Relaxed crystal structures

KSm2NiO5 (Pnma), relaxed in r2SCAN+U:
{"group": "Pnma", "cell": {"a": 12.407, "b": 5.672, "c": 7.162}, "sites": [["K", "4c", 0.9061, 0.25, 0.9372], ["Sm", "4c", 0.2907, 0.25, 0.1107], ["Sm", "4c", 0.0732, 0.25, 0.3706], ["Ni", "4c", 0.6573, 0.25, 0.712], ["O", "8d", 0.4302, 0.9789, 0.1623], ["O", "8d", 0.2336, 0.5152, 0.3427], ["O", "4c", 0.1053, 0.25, 0.0587]]}

RbSm2NiO5 (Pnma), relaxed in r2SCAN+U:
{"group": "Pnma", "cell": {"a": 12.551, "b": 5.718, "c": 7.166}, "sites": [["Rb", "4c", 0.9052, 0.25, 0.9367], ["Sm", "4c", 0.291, 0.25, 0.1131], ["Sm", "4c", 0.0729, 0.25, 0.373], ["Ni", "4c", 0.6578, 0.25, 0.7102], ["O", "8d", 0.4294, 0.9793, 0.1614], ["O", "8d", 0.2345, 0.5158, 0.3451], ["O", "4c", 0.1089, 0.25, 0.0632]]}

KLa2NiO5 (P21/c), relaxed in r2SCAN+U:
{"group": "P2_1/c", "cell": {"a": 5.677, "b": 6.884, "c": 6.886, "beta": 90.56}, "sites": [["K", "2a", 0, 0, 0], ["La", "4e", 0.4977, 0.1806, 0.6804], ["Ni", "2c", 0, 0, 0.5], ["O", "2b", 0.5, 0, 0], ["O", "4e", 0.2263, 0.6291, 0.1294], ["O", "4e", 0.2424, 0.1269, 0.3726]]}

KTb2NiO5 (Pnma), relaxed in r2SCAN+U:
{"group": "Pnma", "cell": {"a": 12.222, "b": 5.585, "c": 7.034}, "sites": [["K", "4c", 0.906, 0.25, 0.9353], ["Tb", "4c", 0.2898, 0.25, 0.114], ["Tb", "4c", 0.0729, 0.25, 0.3738], ["Ni", "4c", 0.6577, 0.25, 0.7105], ["O", "8d", 0.43, 0.9824, 0.1605], ["O", "8d", 0.2331, 0.5123, 0.3477], ["O", "4c", 0.1058, 0.25, 0.0641]]}

KDy2NiO5 (Pnma), relaxed in r2SCAN+U:
{"group": "Pnma", "cell": {"a": 12.164, "b": 5.559, "c": 6.996}, "sites": [["K", "4c", 0.906, 0.25, 0.9346], ["Dy", "4c", 0.2896, 0.25, 0.1149], ["Dy", "4c", 0.0728, 0.25, 0.3746], ["Ni", "4c", 0.6578, 0.25, 0.71], ["O", "8d", 0.43, 0.9835, 0.1602], ["O", "8d", 0.2329, 0.5115, 0.3492], ["O", "4c", 0.106, 0.25, 0.0658]]}

KDy2NiO5 (Pnma), relaxed in r2SCAN:
{"group": "Pnma", "cell": {"a": 12.144, "b": 5.552, "c": 6.98}, "sites": [["K", "4c", 0.9059, 0.25, 0.9348], ["Dy", "4c", 0.2901, 0.25, 0.1143], ["Dy", "4c", 0.0734, 0.25, 0.3756], ["Ni", "4c", 0.6584, 0.25, 0.7115], ["O", "8d", 0.4303, 0.9828, 0.1611], ["O", "8d", 0.2328, 0.5118, 0.3486], ["O", "4c", 0.1062, 0.25, 0.0643]]}

KDy2NiO5 (Immm), relaxed in r2SCAN+U:
{"group": "Immm", "cell": {"a": 3.734, "b": 5.8, "c": 10.854}, "sites": [["K", "2a", 0, 0, 0], ["Dy", "4j", 0.5, 0, 0.2907], ["Ni", "2c", 0.5, 0.5, 0], ["O", "2d", 0.5, 0, 0.5], ["O", "8l", 0, 0.2245, 0.3532]]}

KDy2NiO5 (C2/m), relaxed in r2SCAN+U:
{"group": "C2/m", "cell": {"a": 6.93, "b": 10.753, "c": 7.542, "beta": 123.25}, "sites": [["K", "2b", 0, 0.5, 0], ["K", "2d", 0, 0.5, 0.5], ["Dy", "8j", 0.0033, 0.209, 0.2464], ["Ni", "2a", 0, 0, 0], ["Ni", "2c", 0, 0, 0.5], ["O", "4i", -0.022, 0, 0.2441], ["O", "8j", 0.2274, 0.1523, 0.1191], ["O", "8j", 0.2188, 0.1389, 0.6033]]}

KDy2NiO5 (C2/m), relaxed in r2SCAN:
{"group": "C2/m", "cell": {"a": 12.096, "b": 3.759, "c": 11.583, "beta": 117.52}, "sites": [["K", "4i", 0.4997, 0, 0.2469], ["Dy", "4i", 0.2896, 0, 0.8937], ["Dy", "4i", 0.2924, 0, 0.3965], ["Ni", "2a", 0, 0, 0], ["Ni", "2c", 0, 0, 0.5], ["O", "2b", 0, 0.5, 0], ["O", "2d", 0, 0.5, 0.5], ["O", "4i", 0.1362, 0, 0.6767], ["O", "4i", 0.1415, 0, 0.4606], ["O", "4i", 0.1458, 0, 0.9602], ["O", "4i", 0.1564, 0, 0.1918]]}
